Relaxed point defects in Bi2TeSe2 (R-3m)

Each is one defect in a periodic cell, named by the atoms that it adds and removes. Nearby atoms may have rearranged, and its site needn't be the most stable one. Unless it was free, the lattice is the bulk crystal's, which may come from another functional.

Na in place of one Bi atom (Bi19NaSe20Te10, charge -2), relaxed in r2SCAN+rVV10:
50
Lattice="-10.5889 3.6681 0 -4.2356 -4.8908 -9.9578 -6.3533 -6.1135 9.9578" pbc="T T T"
Bi -12.727 -2.46 -7.874
Bi -8.477 -2.401 -7.867
Se -14.826 -3.674 -6.357
Se -10.579 -3.625 -6.37
Se -6.361 -3.633 -6.377
Se -12.732 -0.014 -6.374
Se -16.947 -4.884 -3.631
Se -12.716 -4.887 -3.626
Se -8.476 -4.868 -3.598
Se -6.358 -1.25 -3.604
Se -14.85 -1.231 -3.621
Se -10.606 -1.243 -3.592
Bi -19.088 -6.139 -2.148
Bi -10.596 -6.104 -2.146
Bi -6.344 -6.106 -2.104
Bi -14.848 -6.046 -2.086
Bi -4.238 -2.459 -2.097
Bi -12.702 -2.436 -2.097
Bi -10.657 1.159 -2.065
Bi -8.415 -2.465 -2.043
Te -16.953 -7.343 -0.041
Te -12.709 -7.344 -0.044
Te -8.48 -7.333 -0.02
Te -14.841 -3.654 -0.021
Te -10.606 -3.676 -0.027
Te -6.343 -3.69 0.019
Te -12.727 -0.022 0.003
Te -8.458 0.018 -0.043
Te -4.234 0.015 -0.017
Bi -10.596 -8.559 2.082
Bi -8.405 -4.946 2.15
Bi -16.954 -4.833 2.141
Bi -12.681 -4.82 2.148
Bi -10.593 -1.277 2.141
Bi -6.293 -1.242 2.141
Bi -2.178 -1.241 2.133
Na -14.816 -1.226 2.318
Se -6.449 -6.181 3.643
Se -14.822 -6.071 3.619
Se -10.604 -6.127 3.596
Se -12.568 -2.493 3.63
Se -8.42 -2.449 3.617
Se -4.221 -2.311 3.622
Se -14.842 -3.663 6.317
Se -10.568 -3.685 6.347
Se -6.358 -3.677 6.309
Se -8.517 -7.385 6.354
Bi -12.736 -4.865 7.806
Bi -8.501 -4.883 7.82
Te -16.924 -2.443 9.925

Na in place of one Bi atom (Bi19NaSe20Te10), relaxed in r2SCAN+rVV10:
50
Lattice="-10.5889 3.6681 0 -4.2356 -4.8908 -9.9578 -6.3533 -6.1135 9.9578" pbc="T T T"
Bi -12.698 -2.464 -7.915
Bi -8.479 -2.401 -7.902
Se -14.824 -3.674 -6.363
Se -6.306 -3.681 -6.425
Se -10.589 -3.617 -6.405
Se -12.648 0.034 -6.426
Se -12.654 -4.99 -3.765
Se -10.54 -1.239 -3.765
Se -16.959 -4.916 -3.65
Se -14.834 -1.209 -3.733
Se -8.421 -4.865 -3.607
Se -6.328 -1.213 -3.604
Bi -12.597 -2.501 -2.395
Bi -14.811 -6.102 -2.236
Bi -6.302 -6.057 -2.178
Bi -10.652 1.135 -2.229
Bi -19.112 -6.137 -2.1
Bi -10.55 -6.117 -2.145
Bi -4.275 -2.472 -2.148
Bi -8.394 -2.477 -2.043
Te -12.698 -7.316 -0.054
Te -8.419 -7.343 -0.071
Te -10.613 -3.669 -0.096
Te -10.604 3.606 -0.076
Te -16.907 -7.295 -0.019
Te -6.423 -3.646 -0.028
Te -8.527 0.019 -0.049
Te -4.231 -0.012 -0.044
Te -14.607 -2.966 0.183
Te -13.139 -0.517 0.154
Bi -10.57 -8.562 1.971
Bi -8.452 -4.927 2.096
Bi -12.654 -4.831 2.148
Bi -6.323 -1.217 2.103
Bi -16.944 -4.78 2.222
Bi -10.61 -1.326 2.193
Bi -2.203 -1.24 2.227
Na -14.842 -1.196 3.063
Se -10.613 -6.167 3.544
Se -14.792 -6.084 3.605
Se -8.421 -2.469 3.596
Se -6.634 -6.191 3.742
Se -4.28 -2.139 3.727
Se -12.47 -2.59 3.758
Se -8.552 -7.369 6.333
Se -14.963 -3.757 6.333
Se -6.332 -3.701 6.322
Se -10.574 -3.609 6.396
Bi -12.759 -4.909 7.927
Bi -8.458 -4.894 7.86

Na in place of one Bi atom (Bi19NaSe20Te10), relaxed in HSE06:
50
Lattice="-10.5889 3.6681 0 -4.2356 -4.8908 -9.9578 -6.3533 -6.1135 9.9578" pbc="T T T"
Bi -12.697 -2.47 -7.942
Bi -8.483 -2.395 -7.929
Se -6.308 -3.696 -6.477
Se -10.592 -3.617 -6.459
Se -12.637 0.035 -6.479
Se -14.834 -3.677 -6.421
Se -12.654 -4.99 -3.717
Se -14.849 -1.205 -3.684
Se -10.55 -1.223 -3.726
Se -16.946 -4.921 -3.593
Se -8.422 -4.881 -3.558
Se -6.319 -1.219 -3.544
Bi -12.599 -2.49 -2.376
Bi -14.808 -6.101 -2.204
Bi -6.303 -6.054 -2.157
Bi -10.646 1.141 -2.209
Bi -19.12 -6.132 -2.072
Bi -10.561 -6.119 -2.116
Bi -4.277 -2.471 -2.128
Bi -8.39 -2.488 -2.022
Te -8.433 -7.345 -0.073
Te -10.622 -3.659 -0.107
Te -8.509 0.021 -0.058
Te -4.242 0.001 -0.053
Te -16.913 -7.319 -0.02
Te -12.688 -7.33 -0.048
Te -6.428 -3.652 -0.042
Te -14.598 -2.947 0.178
Te -13.159 -0.552 0.16
Bi -10.57 -8.565 1.945
Bi -8.45 -4.932 2.075
Bi -12.643 -4.828 2.121
Bi -6.313 -1.214 2.08
Bi -16.957 -4.783 2.191
Bi -10.605 -1.335 2.164
Bi -2.203 -1.23 2.2
Na -14.829 -1.199 3.076
Se -10.612 -6.165 3.488
Se -14.799 -6.071 3.544
Se -8.417 -2.472 3.542
Se -6.647 -6.206 3.703
Se -12.43 -2.605 3.723
Se -4.277 -2.118 3.694
Se -8.549 -7.364 6.385
Se -14.973 -3.761 6.383
Se -6.33 -3.703 6.373
Se -10.575 -3.583 6.449
Bi -8.459 -4.886 7.889
Bi -12.765 -4.911 7.961
Te -16.953 -2.488 9.879

Na in place of one Bi atom (Bi19NaSe20Te10, charge -2), relaxed in HSE06:
50
Lattice="-10.5889 3.6681 0 -4.2356 -4.8908 -9.9578 -6.3533 -6.1135 9.9578" pbc="T T T"
Bi -12.729 -2.459 -7.9
Bi -8.47 -2.409 -7.893
Se -14.832 -3.682 -6.42
Se -10.576 -3.625 -6.431
Se -6.362 -3.631 -6.433
Se -12.729 -0.009 -6.437
Se -16.946 -4.883 -3.558
Se -12.713 -4.885 -3.563
Se -14.846 -1.227 -3.55
Se -8.479 -4.878 -3.537
Se -10.615 -1.237 -3.525
Se -6.365 -1.247 -3.543
Bi -19.097 -6.144 -2.118
Bi -14.845 -6.05 -2.058
Bi -10.602 -6.102 -2.114
Bi -6.347 -6.103 -2.079
Bi -12.701 -2.442 -2.071
Bi -4.245 -2.449 -2.076
Bi -8.42 -2.466 -2.024
Bi -10.656 1.166 -2.038
Te -16.948 -7.347 -0.037
Te -12.709 -7.347 -0.043
Te -8.481 -7.332 -0.017
Te -14.848 -3.669 -0.03
Te -10.61 -3.672 -0.035
Te -6.364 -3.678 0.008
Te -12.708 -0.013 -0.01
Te -8.46 0.018 -0.047
Te -4.234 0.015 -0.02
Bi -10.599 -8.565 2.057
Bi -8.409 -4.949 2.119
Bi -16.951 -4.834 2.111
Bi -12.666 -4.824 2.12
Bi -10.581 -1.289 2.116
Bi -6.291 -1.238 2.112
Bi -2.174 -1.231 2.101
Na -14.809 -1.229 2.28
Se -10.597 -6.131 3.544
Se -6.466 -6.188 3.589
Se -14.819 -6.069 3.551
Se -12.548 -2.505 3.582
Se -8.41 -2.458 3.562
Se -4.22 -2.295 3.569
Se -8.518 -7.382 6.415
Se -14.835 -3.663 6.377
Se -10.573 -3.686 6.402
Se -6.363 -3.673 6.372
Bi -12.738 -4.861 7.839
Bi -8.512 -4.876 7.85
Te -16.922 -2.439 9.923

Na in place of one Bi atom (Bi19NaSe20Te10, charge -1, atomic moments summing to 0.6 μB), relaxed in HSE06:
50
Lattice="-10.5889 3.6681 0 -4.2356 -4.8908 -9.9578 -6.3533 -6.1135 9.9578" pbc="T T T"
Bi -12.73 -2.456 -7.899
Bi -8.473 -2.399 -7.895
Se -14.856 -3.665 -6.399
Se -10.591 -3.616 -6.407
Se -6.368 -3.616 -6.414
Se -12.741 -0.014 -6.426
Se -16.944 -4.877 -3.584
Se -12.721 -4.877 -3.579
Se -8.481 -4.878 -3.554
Se -6.345 -1.264 -3.569
Se -14.85 -1.225 -3.566
Se -10.614 -1.245 -3.545
Bi -19.077 -6.136 -2.134
Bi -10.601 -6.096 -2.123
Bi -6.344 -6.103 -2.076
Bi -14.84 -6.037 -2.06
Bi -4.242 -2.464 -2.07
Bi -12.701 -2.44 -2.073
Bi -8.414 -2.472 -2.028
Bi -10.658 1.154 -2.046
Te -12.721 -7.355 -0.051
Te -8.462 0.023 -0.055
Te -16.963 -7.36 -0.047
Te -8.49 -7.333 -0.026
Te -14.85 -3.675 -0.027
Te -10.602 -3.661 -0.031
Te -6.352 -3.67 0.009
Te -12.703 -0.004 0
Te -4.236 0.016 -0.018
Bi -10.596 -8.558 2.059
Bi -8.406 -4.958 2.122
Bi -16.957 -4.836 2.108
Bi -12.666 -4.83 2.127
Bi -10.587 -1.285 2.134
Bi -6.305 -1.221 2.121
Bi -2.179 -1.213 2.11
Na -14.807 -1.233 2.342
Se -6.481 -6.204 3.608
Se -14.82 -6.063 3.56
Se -10.595 -6.129 3.554
Se -12.522 -2.52 3.62
Se -8.423 -2.452 3.583
Se -4.238 -2.27 3.589
Se -6.359 -3.671 6.345
Se -8.513 -7.392 6.391
Se -14.813 -3.669 6.355
Se -10.556 -3.703 6.376
Bi -12.728 -4.881 7.827
Bi -8.492 -4.889 7.834
Te -16.923 -2.446 9.921
